Relaxed point defects in Tl2Ca2O5 (Cmc21)

Each is one defect in a periodic cell, named by the atoms that it adds and removes. Nearby atoms may have rearranged, and its site needn't be the most stable one. Unless it was free, the lattice is the bulk crystal's, which may come from another functional.

O in place of one Tl atom (Ca20O51Tl19, charge +3, atomic moments summing to 1.8 μB), loosely relaxed in r2SCAN:
90
Lattice="-8.4128 -5.622 0 8.4128 -5.622 0 0 0 13.4348" pbc="T T T"
Tl -1.683 -5.512 0.03
Tl 1.717 -5.506 0.005
Tl -5.056 -5.393 0.095
O 0.21 -0.335 0.229
O -1.755 -9.329 0.352
O 1.824 -9.294 0.391
O 0.039 -3.758 0.439
O 3.363 -3.763 0.426
O -3.379 -3.822 0.485
Ca 0.026 -8.181 1.416
Ca -1.687 -2.466 1.397
Ca -3.364 -8.025 1.471
Ca 3.417 -7.975 1.492
Ca 1.753 -2.538 1.538
O 0.118 -0.708 1.542
O -5.102 -6.41 1.939
O -1.662 -6.449 1.908
O 1.692 -6.421 1.904
O 5.166 -6.376 1.921
O -0.002 -9.364 3.349
O 1.692 -3.774 3.332
O -1.674 -3.724 3.252
Ca -0.001 -5.346 3.418
O -5.055 -3.668 3.357
O 5.046 -3.67 3.367
Ca -6.677 -5.272 3.495
Ca -3.345 -5.278 3.483
Ca 3.363 -5.297 3.512
Ca 6.678 -5.267 3.508
O 0.01 -1.128 4.458
O -1.687 -6.654 4.778
O 1.675 -6.664 4.775
O -5.073 -6.631 4.784
O 5.055 -6.62 4.786
Tl -1.676 -2.707 5.084
Tl 1.671 -2.708 5.137
Tl -3.402 -8.271 5.167
Tl -0.008 -8.301 5.155
Tl 3.388 -8.277 5.158
O -3.346 -4.211 5.917
O -0.006 -4.19 5.948
O 3.339 -4.193 5.956
O -1.572 -9.947 6.069
O 1.559 -9.943 6.073
Tl -0.006 -0.214 6.53
Tl -1.666 -5.76 6.737
Tl 1.658 -5.753 6.724
Tl -5.038 -5.745 6.739
Tl 5.031 -5.753 6.757
O -3.383 -7.464 7.184
O -0.01 -7.461 7.203
O 3.366 -7.467 7.168
O -1.598 -1.736 7.152
O 1.593 -1.716 7.202
Ca -3.349 -3.22 8.14
Ca -1.726 -8.797 8.235
Ca 1.707 -8.774 8.224
Ca -0.007 -3.2 8.191
Ca 3.333 -3.204 8.184
O -5.049 -4.843 8.646
O -1.684 -4.833 8.639
O 1.672 -4.838 8.631
O 5.022 -4.835 8.652
O -0.015 -10.189 9.228
O 4.972 -7.621 9.995
O -5.056 -7.596 10.102
O -1.72 -7.515 10.081
O 1.688 -7.53 10.089
Ca -6.665 -5.98 10.114
O 0.051 -1.938 10.075
Ca 6.658 -6.065 10.231
Ca 3.367 -5.951 10.167
Ca -3.38 -5.921 10.216
Ca -0.004 -5.943 10.176
O -0.007 -10.125 10.735
O -5.088 -4.663 11.504
O -1.691 -4.632 11.51
O 1.682 -4.594 11.497
O 5.083 -4.631 11.46
Tl -1.68 -8.513 11.864
Tl 1.724 -8.527 11.878
Tl -3.412 -2.964 11.857
Tl -0.068 -2.989 11.853
Tl 3.463 -3.039 11.854
O -1.805 -1.54 12.561
O -3.46 -6.959 12.679
O 0.013 -7.018 12.653
O 3.438 -6.941 12.667
O 1.226 -1.047 13.015
Tl 5.237 -5.5 13.429

O in place of one Tl atom (Ca20O51Tl19, charge -1, atomic moments summing to 1.8 μB), loosely relaxed in r2SCAN:
90
Lattice="-8.4128 -5.622 0 8.4128 -5.622 0 0 0 13.4348" pbc="T T T"
Tl -5.052 -5.496 0.015
Tl 5.053 -5.496 0.016
O 0 -3.797 0.419
O -1.665 -9.416 0.478
O 1.665 -9.416 0.477
O -3.361 -3.809 0.47
O 3.361 -3.809 0.47
Ca 0 -7.985 1.361
Ca -3.371 -8.051 1.47
Ca 3.372 -8.051 1.47
Ca -1.663 -2.441 1.455
Ca 1.664 -2.442 1.455
O -5.06 -6.437 1.917
O -1.671 -6.434 1.895
O 1.673 -6.435 1.895
O 5.061 -6.437 1.917
O 0.001 -0.725 1.947
O -5.146 -3.729 3.29
O -1.666 -3.693 3.309
O 1.665 -3.693 3.308
O 5.145 -3.728 3.291
O 0.001 -9.221 3.508
Ca -6.638 -5.436 3.537
Ca 6.637 -5.435 3.539
Ca -3.364 -5.252 3.478
Ca 3.363 -5.252 3.478
Ca -0.001 -5.368 3.58
O 0.018 -8.6 4.61
O -5.018 -6.701 4.732
O 5.015 -6.7 4.732
O -1.808 -6.53 4.739
O 1.806 -6.531 4.738
O -0.001 -1.024 4.721
Tl -3.218 -8.29 5.125
Tl 3.22 -8.29 5.125
Tl -1.72 -2.718 5.172
Tl 1.719 -2.718 5.173
O -1.77 -9.97 5.924
O 1.768 -9.97 5.923
O -3.422 -4.172 5.917
O 0 -4.2 5.928
O 3.419 -4.174 5.917
Tl -5.006 -5.765 6.717
Tl -1.635 -5.799 6.733
Tl 1.636 -5.8 6.734
Tl 5.006 -5.764 6.717
Tl -0.001 -0.082 6.668
O -3.354 -7.423 7.202
O 3.353 -7.423 7.202
O -1.688 -1.795 7.186
O 1.688 -1.795 7.187
O 0 -7.183 7.619
Ca -1.643 -8.788 8.103
Ca 1.642 -8.788 8.103
Ca -3.387 -3.19 8.159
Ca 0 -3.166 8.16
Ca 3.386 -3.19 8.16
O -0.001 -10.432 8.61
O -5.051 -4.821 8.646
O -1.711 -4.78 8.622
O 1.71 -4.779 8.623
O 5.049 -4.821 8.648
Ca 0 -6.056 9.92
O -1.739 -7.586 10.033
O 1.739 -7.586 10.033
O -5.061 -7.535 10.036
O 5.062 -7.535 10.036
O 0 -1.897 10.026
Ca -6.726 -5.922 10.123
Ca -3.366 -5.942 10.142
Ca 3.368 -5.942 10.142
Ca 6.726 -5.921 10.123
O 0.001 -10.222 11.467
O -5.044 -4.608 11.493
O -1.698 -4.607 11.461
O 1.7 -4.607 11.462
O 5.046 -4.608 11.494
Tl 0.001 -2.966 11.812
Tl -1.692 -8.566 11.861
Tl 1.694 -8.566 11.861
Tl -3.359 -2.933 11.857
Tl 3.361 -2.934 11.857
O -3.374 -7.031 12.673
O 0.001 -7.044 12.659
O 3.375 -7.032 12.674
O -1.675 -1.403 12.672
O 1.676 -1.404 12.671
Tl 0 -11.126 13.423
Tl -1.684 -5.488 13.421
Tl 1.685 -5.488 13.421

O in place of one Tl atom (Ca20O51Tl19, charge -5), loosely relaxed in r2SCAN:
90
Lattice="-8.4128 -5.622 0 8.4128 -5.622 0 0 0 13.4348" pbc="T T T"
Tl -5.054 -5.517 0.037
Tl -1.675 -5.517 0.018
Tl 1.679 -5.516 0.016
Tl 5.057 -5.517 0.036
Tl 0.001 -11.13 0.056
O -1.697 -9.474 0.472
O 1.699 -9.474 0.472
O -3.371 -3.881 0.539
O 0 -3.87 0.469
O 3.373 -3.881 0.54
Ca -3.367 -8.088 1.474
Ca 0.004 -8.09 1.528
Ca 3.37 -8.088 1.475
Ca -1.667 -2.511 1.488
Ca 1.668 -2.51 1.488
O -1.722 -6.485 1.947
O 1.729 -6.48 1.944
O -5.067 -6.52 1.965
O 5.069 -6.518 1.964
O 0 -0.94 1.963
O 0.002 -9.64 3.095
O -5.092 -3.751 3.302
O -1.643 -3.78 3.336
O 1.643 -3.778 3.336
O 5.097 -3.748 3.303
Ca -3.386 -5.288 3.44
Ca 3.387 -5.285 3.437
Ca -6.7 -5.391 3.511
Ca 6.701 -5.391 3.513
Ca -0.001 -5.616 3.602
O 0.038 -8.34 3.764
O -5 -6.723 4.754
O 4.995 -6.721 4.752
O -1.881 -6.437 4.831
O 1.879 -6.426 4.832
O -0.003 -1.078 4.755
Tl -3.093 -8.27 5.106
Tl 3.072 -8.268 5.098
Tl -1.751 -2.724 5.151
Tl 1.742 -2.724 5.153
O -1.783 -9.962 5.981
O 1.781 -9.966 5.982
O -0.002 -4.183 5.986
O -3.466 -4.108 5.952
O 3.465 -4.102 5.952
Tl -0.002 -0.029 6.636
Tl -4.998 -5.743 6.715
Tl 4.995 -5.744 6.711
Tl -1.652 -5.736 6.801
Tl 1.649 -5.735 6.804
O -3.319 -7.382 7.24
O 3.316 -7.384 7.235
O -1.697 -1.77 7.183
O 1.694 -1.77 7.185
O -0.001 -7.122 7.648
Ca -1.643 -8.749 8.119
Ca 1.641 -8.749 8.12
Ca -3.411 -3.13 8.157
Ca -0.002 -3.097 8.164
Ca 3.407 -3.13 8.16
O -0.002 -10.378 8.594
O -5.043 -4.769 8.654
O 5.04 -4.77 8.65
O -1.714 -4.696 8.661
O 1.711 -4.695 8.663
O -5.062 -7.462 9.994
O -1.739 -7.519 10.013
O 1.74 -7.518 10.012
O 5.064 -7.463 9.992
Ca 0 -6.007 9.963
O 0 -1.82 9.992
Ca -6.723 -5.889 10.127
Ca 6.724 -5.888 10.126
Ca -3.379 -5.907 10.153
Ca 3.381 -5.908 10.155
O 0.002 -10.209 11.451
O -5.034 -4.584 11.465
O -1.688 -4.598 11.454
O 1.693 -4.596 11.455
O 5.037 -4.584 11.464
Tl 0 -2.953 11.81
Tl -3.355 -2.94 11.841
Tl 3.357 -2.939 11.842
Tl -1.681 -8.562 11.855
Tl 1.684 -8.562 11.854
O 0.002 -7.059 12.677
O -3.388 -7.046 12.661
O 3.39 -7.046 12.66
O -1.686 -1.434 12.667
O 1.687 -1.435 12.667

O in place of one Tl atom (Ca20O51Tl19, charge +2, atomic moments summing to 0.9 μB), loosely relaxed in r2SCAN:
90
Lattice="-8.4128 -5.622 0 8.4128 -5.622 0 0 0 13.4348" pbc="T T T"
Tl -1.682 -5.524 0.022
Tl -5.054 -5.39 0.099
O 0.209 -0.34 0.237
O -1.742 -9.342 0.378
O 1.811 -9.309 0.422
O 3.365 -3.765 0.438
O -3.384 -3.837 0.507
O 0.037 -3.762 0.451
Ca 0.027 -8.175 1.406
Ca -1.699 -2.472 1.39
Ca -3.359 -8.03 1.46
Ca 3.411 -7.977 1.48
Ca 1.755 -2.543 1.534
O 0.116 -0.72 1.551
O -1.667 -6.448 1.921
O 1.697 -6.419 1.921
O 5.159 -6.39 1.94
O -5.103 -6.426 1.952
O -0.002 -9.365 3.35
O 1.693 -3.775 3.335
O -1.668 -3.726 3.255
Ca 0.002 -5.353 3.404
O -5.051 -3.67 3.359
O 5.043 -3.671 3.369
Ca -6.675 -5.275 3.467
Ca -3.343 -5.285 3.458
Ca 3.364 -5.309 3.49
Ca 6.674 -5.272 3.483
O 0.011 -1.12 4.459
O -1.687 -6.651 4.783
O 1.673 -6.659 4.782
O -5.073 -6.626 4.786
O 5.056 -6.616 4.794
Tl -1.674 -2.707 5.083
Tl 1.671 -2.707 5.137
Tl -3.402 -8.271 5.165
Tl -0.009 -8.302 5.155
Tl 3.388 -8.277 5.156
O -3.344 -4.207 5.916
O -0.006 -4.182 5.951
O 3.337 -4.185 5.958
O -1.572 -9.942 6.071
O 1.559 -9.939 6.076
Tl -0.007 -0.206 6.536
Tl -1.665 -5.758 6.738
Tl 1.657 -5.753 6.726
Tl -5.037 -5.742 6.737
Tl 5.03 -5.752 6.759
O -1.595 -1.737 7.146
O -3.381 -7.466 7.181
O -0.011 -7.461 7.198
O 3.362 -7.472 7.161
O 1.592 -1.714 7.198
Ca -3.352 -3.217 8.145
Ca -1.724 -8.792 8.249
Ca 1.703 -8.768 8.239
Ca -0.007 -3.195 8.198
Ca 3.334 -3.201 8.193
O -5.048 -4.836 8.638
O -1.683 -4.822 8.631
O 1.67 -4.828 8.623
O 5.018 -4.826 8.642
O -0.015 -10.2 9.193
O 4.974 -7.607 9.98
O -5.059 -7.582 10.094
O -1.718 -7.506 10.08
O 1.686 -7.522 10.09
Ca -6.666 -5.971 10.115
O 0.054 -1.932 10.073
Ca 6.657 -6.063 10.238
Ca 3.365 -5.954 10.196
Ca -3.377 -5.925 10.236
Ca -0.002 -5.949 10.201
O -0.009 -10.134 10.705
O 5.08 -4.624 11.445
O -5.091 -4.661 11.492
O -1.695 -4.62 11.498
O 1.689 -4.571 11.482
Tl -1.668 -8.525 11.87
Tl 1.72 -8.531 11.891
Tl -3.426 -2.961 11.854
Tl -0.07 -2.995 11.852
Tl 3.481 -3.041 11.851
O -1.804 -1.551 12.557
O -3.455 -6.965 12.677
O 0.011 -6.993 12.654
O 3.435 -6.953 12.665
O 1.224 -1.05 13.022
Tl 1.723 -5.515 13.433
Tl 5.247 -5.505 13.431

O in place of one Tl atom (Ca20O51Tl19, charge -2, atomic moments summing to 0.9 μB), loosely relaxed in r2SCAN:
90
Lattice="-8.4128 -5.622 0 8.4128 -5.622 0 0 0 13.4348" pbc="T T T"
Tl 0.001 -11.126 0.013
Tl -5.056 -5.502 0.026
Tl 5.058 -5.502 0.025
O 0 -3.804 0.422
O -1.676 -9.416 0.455
O 1.676 -9.416 0.456
O -3.366 -3.809 0.481
O 3.366 -3.809 0.481
Ca 0.001 -8.003 1.432
Ca -3.369 -8.054 1.48
Ca 3.37 -8.054 1.479
Ca -1.664 -2.46 1.478
Ca 1.665 -2.459 1.478
O -5.066 -6.446 1.923
O -1.698 -6.425 1.892
O 1.701 -6.424 1.892
O 5.067 -6.447 1.923
O 0.001 -0.799 1.932
O -0.005 -9.467 3.199
O -5.138 -3.73 3.296
O -1.656 -3.728 3.322
O 1.655 -3.727 3.321
O 5.136 -3.73 3.296
Ca -3.384 -5.253 3.488
Ca 3.383 -5.252 3.486
Ca 0 -5.463 3.605
Ca -6.67 -5.411 3.562
Ca 6.668 -5.412 3.562
O 0.015 -8.282 3.824
O -5.015 -6.721 4.735
O 5.012 -6.72 4.735
O -0.001 -1.063 4.732
O -1.856 -6.489 4.786
O 1.858 -6.485 4.787
Tl -3.174 -8.284 5.133
Tl 3.17 -8.283 5.133
Tl -1.73 -2.726 5.174
Tl 1.729 -2.725 5.175
O -3.451 -4.142 5.934
O 3.451 -4.139 5.935
O -1.778 -9.976 5.954
O 1.778 -9.977 5.954
O 0 -4.211 5.953
Tl 0 -0.05 6.646
Tl -5.01 -5.761 6.723
Tl 5.009 -5.761 6.723
Tl -1.643 -5.791 6.774
Tl 1.643 -5.79 6.776
O -3.338 -7.404 7.245
O 3.338 -7.405 7.244
O -1.689 -1.789 7.199
O 1.69 -1.788 7.201
O 0.001 -7.166 7.655
Ca -1.644 -8.792 8.115
Ca 1.644 -8.793 8.116
Ca -3.398 -3.175 8.165
Ca 3.397 -3.175 8.166
Ca 0 -3.147 8.161
O -0.001 -10.43 8.618
O -1.714 -4.76 8.646
O 1.714 -4.759 8.648
O -5.044 -4.816 8.673
O 5.044 -4.817 8.672
Ca 0 -6.055 9.924
O -1.74 -7.588 10.045
O 1.74 -7.588 10.045
O -5.063 -7.535 10.048
O 5.064 -7.536 10.047
O 0 -1.898 10.037
Ca -6.724 -5.922 10.127
Ca -3.375 -5.937 10.145
Ca 3.377 -5.938 10.145
Ca 6.725 -5.922 10.127
O 0.002 -10.237 11.479
O -5.039 -4.615 11.5
O -1.697 -4.611 11.467
O 1.7 -4.611 11.467
O 5.04 -4.615 11.5
Tl 0.001 -2.962 11.825
Tl -1.688 -8.565 11.87
Tl 1.69 -8.565 11.87
Tl -3.36 -2.939 11.867
Tl 3.362 -2.939 11.867
O -3.381 -7.032 12.672
O 0.001 -7.037 12.671
O 3.383 -7.032 12.671
O -1.678 -1.413 12.677
O 1.679 -1.413 12.677
Tl -1.685 -5.493 13.425
Tl 1.686 -5.493 13.424

Ca in place of one O atom (Ca21O49Tl20, charge +2), loosely relaxed in r2SCAN:
90
Lattice="-8.4128 -5.622 0 8.4128 -5.622 0 0 0 13.4348" pbc="T T T"
Tl -5.023 -5.512 0.034
Tl -1.644 -5.486 0.015
Tl 1.676 -5.486 0.012
Tl 5.053 -5.513 0.035
O -3.333 -3.817 0.442
O 0.016 -3.811 0.436
O 3.364 -3.816 0.439
O -1.631 -9.494 0.472
O 1.663 -9.492 0.463
Ca -3.342 -8.064 1.438
Ca 3.377 -8.062 1.436
Ca 0.019 -8.073 1.486
Ca -1.658 -2.434 1.483
Ca 1.693 -2.434 1.482
O -5.005 -6.462 1.886
O 5.042 -6.46 1.888
O -1.659 -6.435 1.895
O 1.692 -6.434 1.893
O 0.016 -0.821 1.913
O -5.015 -3.746 3.206
O 5 -3.744 3.211
O -0.013 -9.318 3.321
O -1.67 -3.708 3.328
O 1.652 -3.707 3.328
Ca -3.357 -5.297 3.433
Ca 3.341 -5.293 3.435
Ca -6.748 -5.28 3.492
Ca -0.009 -5.313 3.48
Ca 6.73 -5.285 3.485
O -5.078 -6.651 4.682
O 5.05 -6.649 4.679
O -1.675 -6.688 4.777
O 1.645 -6.693 4.778
O -0.017 -0.951 4.901
Tl -3.486 -8.278 5.003
Tl 3.46 -8.275 4.995
Tl -1.639 -2.636 5.124
Tl 1.607 -2.632 5.12
Tl -0.021 -8.366 5.184
O -1.866 -9.744 5.807
O 1.837 -9.747 5.789
O -0.014 -4.267 5.943
O -3.384 -4.228 5.935
O 3.356 -4.231 5.931
Tl -5.113 -5.759 6.677
Tl 5.086 -5.757 6.676
Tl -1.715 -5.714 6.671
Tl 1.689 -5.709 6.666
Tl -0.016 -0.05 7.036
O -3.545 -7.322 7.113
O 3.524 -7.32 7.113
O -1.717 -1.865 7.182
O 1.686 -1.866 7.177
O -0.016 -7.708 7.356
Ca -2.089 -8.702 7.847
Ca 2.056 -8.7 7.813
Ca -0.017 -3.187 8.133
Ca 3.27 -3.234 8.149
Ca -3.304 -3.242 8.153
O -1.68 -4.891 8.629
O 1.655 -4.886 8.624
O -5.136 -4.829 8.64
O 5.087 -4.835 8.645
Ca 0.01 -9.002 9.54
O -1.627 -7.678 9.97
O 1.645 -7.673 9.962
O -4.942 -7.642 10.039
O 4.965 -7.642 10.043
O 0.011 -1.912 10.007
Ca 3.341 -5.986 10.136
Ca -3.317 -5.991 10.168
Ca 0.01 -5.851 10.151
Ca -6.57 -6.114 10.296
Ca 6.591 -6.119 10.302
O 0.012 -10.253 11.296
O -5.031 -4.652 11.505
O 5.066 -4.65 11.508
O -1.651 -4.645 11.46
O 1.684 -4.647 11.455
Tl 0.017 -2.941 11.849
Tl 1.8 -8.531 11.948
Tl -3.343 -3.002 11.872
Tl 3.376 -3.005 11.868
Tl -1.764 -8.535 11.957
O 0.015 -7.092 12.584
O -3.325 -7.037 12.602
O 3.356 -7.039 12.609
O -1.651 -1.398 12.611
O 1.682 -1.395 12.611
Tl 0.016 -11.134 13.416

Ca in place of one O atom (Ca21O49Tl20, charge +4), loosely relaxed in r2SCAN:
90
Lattice="-8.4128 -5.622 0 8.4128 -5.622 0 0 0 13.4348" pbc="T T T"
Tl -1.701 -5.427 0.024
Tl 1.695 -5.427 0.025
O -1.553 -9.39 0.362
O 1.545 -9.391 0.359
O -3.391 -3.733 0.387
O 3.384 -3.734 0.388
O -0.003 -3.788 0.493
Tl -0.005 -10.93 0.786
Ca -3.371 -8.02 1.482
Ca 3.365 -8.02 1.482
Ca -0.003 -7.881 1.501
Ca -1.702 -2.433 1.506
Ca 1.696 -2.432 1.506
O -5.07 -6.369 1.848
O 5.066 -6.369 1.846
O -1.717 -6.374 1.902
O 1.713 -6.374 1.903
O -0.003 -1.017 2.329
O 0 -9.395 3.214
O -5.087 -3.707 3.314
O -1.703 -3.698 3.321
O 1.702 -3.698 3.321
O 5.087 -3.707 3.315
Ca -3.356 -5.267 3.45
Ca 3.354 -5.267 3.449
Ca -0.001 -5.236 3.476
Ca -6.713 -5.335 3.631
Ca 6.712 -5.335 3.632
O -5.06 -6.693 4.717
O -1.647 -6.659 4.739
O 1.646 -6.659 4.739
O 5.059 -6.693 4.717
O 0 -1.105 4.917
Tl -3.341 -8.299 5.109
Tl 0 -8.324 5.078
Tl 3.341 -8.299 5.109
Tl -1.666 -2.693 5.174
Tl 1.666 -2.693 5.175
O -3.326 -4.222 5.882
O 3.326 -4.222 5.883
O -1.623 -9.901 5.971
O 1.623 -9.9 5.971
O 0 -4.163 5.976
Tl -4.972 -5.743 6.612
Tl 4.973 -5.744 6.613
Tl -1.648 -5.788 6.714
Tl 1.649 -5.788 6.714
Tl 0 -0.089 6.824
O -3.352 -7.457 7.124
O 3.354 -7.457 7.123
O 0.001 -7.477 7.161
O -1.696 -1.73 7.362
O 1.697 -1.73 7.36
Ca -3.388 -3.259 8.071
Ca 3.388 -3.259 8.072
Ca -1.691 -8.787 8.188
Ca 1.692 -8.787 8.187
Ca 0 -3.236 8.188
O -4.987 -4.843 8.528
O 4.988 -4.843 8.528
O -1.682 -4.836 8.619
O 1.682 -4.836 8.619
O 0 -10.443 8.958
Ca -6.459 -6.271 9.443
Ca 6.459 -6.27 9.446
O -4.87 -7.67 10
O 4.867 -7.669 10
O -1.647 -7.499 10.025
O 1.645 -7.498 10.025
O 0 -1.822 10.11
Ca -3.318 -5.891 10.157
Ca -0.001 -5.896 10.174
Ca 3.316 -5.889 10.158
Ca 0.004 -11.196 11.393
O -5.185 -4.606 11.417
O 5.18 -4.605 11.417
O -1.68 -4.539 11.486
O 1.675 -4.539 11.486
Tl -3.401 -2.942 11.837
Tl 3.394 -2.94 11.838
Tl -1.772 -8.394 11.869
Tl 1.767 -8.392 11.868
Tl -0.003 -2.944 11.93
O -3.359 -6.992 12.633
O -0.003 -6.975 12.631
O 3.354 -6.991 12.633
O -1.426 -1.107 12.723
O 1.426 -1.11 12.725
Tl -5.103 -5.491 13.371
Tl 5.098 -5.491 13.37

Ca in place of one O atom (Ca21O49Tl20, charge -2), relaxed in r2SCAN:
90
Lattice="-8.4128 -5.622 0 8.4128 -5.622 0 0 0 13.4348" pbc="T T T"
Tl -1.67 -5.556 0.009
Tl 1.671 -5.556 0.01
Tl -5.035 -5.577 0.1
Tl 5.037 -5.576 0.097
O 0 -3.874 0.49
O -3.345 -3.966 0.578
O 3.344 -3.968 0.58
O -1.808 -9.665 0.975
O 1.809 -9.667 0.971
Ca 0.001 -8.152 1.425
Ca -1.66 -2.477 1.44
Ca 1.661 -2.478 1.441
Ca -3.397 -8.126 1.563
Ca 3.397 -8.125 1.563
O 0.001 -0.909 1.874
O -5.05 -6.536 1.999
O -1.674 -6.498 1.965
O 1.674 -6.498 1.966
O 5.051 -6.535 1.996
Ca -6.751 -5.259 3.184
Ca 6.752 -5.258 3.184
O 0.001 -9.285 3.345
O -1.671 -3.728 3.316
O 1.671 -3.728 3.316
Ca -3.337 -5.314 3.398
Ca -0.001 -5.322 3.368
Ca 3.337 -5.313 3.397
O -4.997 -3.746 3.408
O 4.998 -3.746 3.409
O -5.063 -6.63 4.732
O 5.062 -6.631 4.731
O -0.001 -1.011 4.743
O -1.708 -6.594 4.765
O 1.707 -6.594 4.766
Tl -3.398 -8.252 5.122
Tl 0 -8.259 5.1
Tl 3.398 -8.252 5.121
Tl -1.662 -2.604 5.087
Tl 1.661 -2.604 5.087
O -1.662 -9.838 5.949
O 1.662 -9.837 5.948
O -3.337 -4.162 5.943
O 3.337 -4.163 5.942
O 0 -4.115 5.936
Tl -5.05 -5.692 6.663
Tl -1.658 -5.669 6.697
Tl 1.659 -5.669 6.698
Tl 5.05 -5.691 6.661
Tl 0 -0.04 6.713
O -3.412 -7.365 7.118
O 0 -7.427 7.067
O 3.414 -7.364 7.117
O -1.67 -1.677 7.196
O 1.67 -1.678 7.195
Ca -1.827 -8.745 7.993
Ca 1.827 -8.745 7.991
Ca -3.337 -3.146 8.128
Ca 3.337 -3.146 8.127
Ca 0 -3.021 8.142
O -5.013 -4.792 8.605
O 5.012 -4.793 8.605
O -1.643 -4.651 8.554
O 1.643 -4.65 8.554
O 0 -10.291 8.73
O -1.556 -7.354 9.699
O 1.557 -7.351 9.693
O -4.913 -7.601 9.991
O 4.911 -7.601 9.993
Ca -3.256 -5.979 10.08
Ca 3.257 -5.977 10.079
Ca 0 -5.677 10.051
O 0 -1.805 10.062
Ca 0.003 -8.682 10.227
Ca -6.513 -6.064 10.191
Ca 6.513 -6.065 10.188
O -1.651 -4.594 11.436
O 1.653 -4.594 11.436
O -4.781 -4.855 11.501
O 4.785 -4.852 11.5
Tl -3.368 -3.075 11.853
Tl 3.368 -3.074 11.853
Tl 0.001 -2.926 11.887
Tl -1.933 -8.697 12.127
Tl 1.937 -8.695 12.124
O -1.842 -1.617 12.568
O 1.844 -1.611 12.569
O 0 -6.936 12.707
O -3.405 -7.129 12.814
O 3.405 -7.124 12.819
Tl 0.001 -11.09 13.236

Ca in place of one O atom (Ca21O49Tl20, charge +3, atomic moments summing to 0.7 μB), loosely relaxed in r2SCAN:
90
Lattice="-8.4128 -5.622 0 8.4128 -5.622 0 0 0 13.4348" pbc="T T T"
Tl -5.027 -5.514 0.038
Tl -1.65 -5.484 0.022
Tl 1.671 -5.485 0.019
Tl 5.046 -5.515 0.036
O 0.011 -3.817 0.433
O -1.641 -9.501 0.487
O 1.662 -9.499 0.48
O -3.346 -3.823 0.453
O 3.367 -3.823 0.452
Ca -3.351 -8.066 1.45
Ca 3.374 -8.065 1.447
Ca 0.013 -8.078 1.487
Ca -1.662 -2.441 1.467
Ca 1.684 -2.441 1.466
O -5.02 -6.456 1.899
O 5.042 -6.455 1.899
O -1.667 -6.442 1.901
O 1.69 -6.441 1.9
O 0.01 -0.816 1.888
O -0.006 -9.323 3.334
O -5.043 -3.736 3.257
O -1.682 -3.722 3.31
O 1.672 -3.723 3.309
O 5.037 -3.735 3.262
Ca -6.749 -5.304 3.429
Ca -3.363 -5.301 3.422
Ca -0.005 -5.308 3.446
Ca 3.355 -5.299 3.422
Ca 6.741 -5.306 3.422
O -5.078 -6.641 4.694
O 5.061 -6.639 4.691
O -1.673 -6.685 4.791
O 1.654 -6.687 4.791
O -0.011 -1.015 4.757
Tl -3.472 -8.269 5.022
Tl 3.456 -8.267 5.016
Tl -1.656 -2.654 5.104
Tl 1.635 -2.652 5.101
Tl -0.012 -8.338 5.174
O -1.749 -9.825 5.897
O 1.734 -9.824 5.878
O -3.375 -4.209 5.945
O -0.009 -4.24 5.938
O 3.357 -4.209 5.942
Tl -5.084 -5.748 6.681
Tl -1.693 -5.705 6.674
Tl 1.674 -5.701 6.67
Tl 5.067 -5.747 6.68
Tl -0.009 -0.083 6.767
O -3.544 -7.349 7.079
O 3.529 -7.347 7.079
O -1.673 -1.807 7.165
O 1.652 -1.808 7.162
O -0.011 -7.725 7.357
Ca -2.1 -8.682 7.886
Ca 2.077 -8.681 7.861
Ca -0.012 -3.168 8.142
Ca -3.277 -3.225 8.158
Ca 3.253 -3.222 8.156
O -1.672 -4.883 8.622
O 1.654 -4.88 8.618
O -5.121 -4.83 8.637
O 5.085 -4.833 8.639
Ca 0.006 -8.995 9.551
O -1.625 -7.673 9.981
O 1.638 -7.671 9.973
O -4.931 -7.64 10.038
O 4.949 -7.64 10.04
O 0.008 -1.886 10
Ca -3.318 -5.978 10.186
Ca 3.335 -5.977 10.165
Ca 0.007 -5.848 10.172
Ca -6.561 -6.118 10.326
Ca 6.578 -6.121 10.33
O 0.009 -10.254 11.294
O -5.038 -4.645 11.51
O -1.656 -4.637 11.463
O 1.679 -4.638 11.46
O 5.062 -4.644 11.511
Tl 0.012 -2.938 11.843
Tl -3.355 -3.003 11.875
Tl 3.377 -3.005 11.873
Tl -1.772 -8.53 11.974
Tl 1.796 -8.528 11.965
O 0.01 -7.094 12.586
O -3.333 -7.034 12.616
O 3.353 -7.036 12.618
O -1.663 -1.405 12.607
O 1.685 -1.404 12.607
Tl 0.012 -11.134 13.399
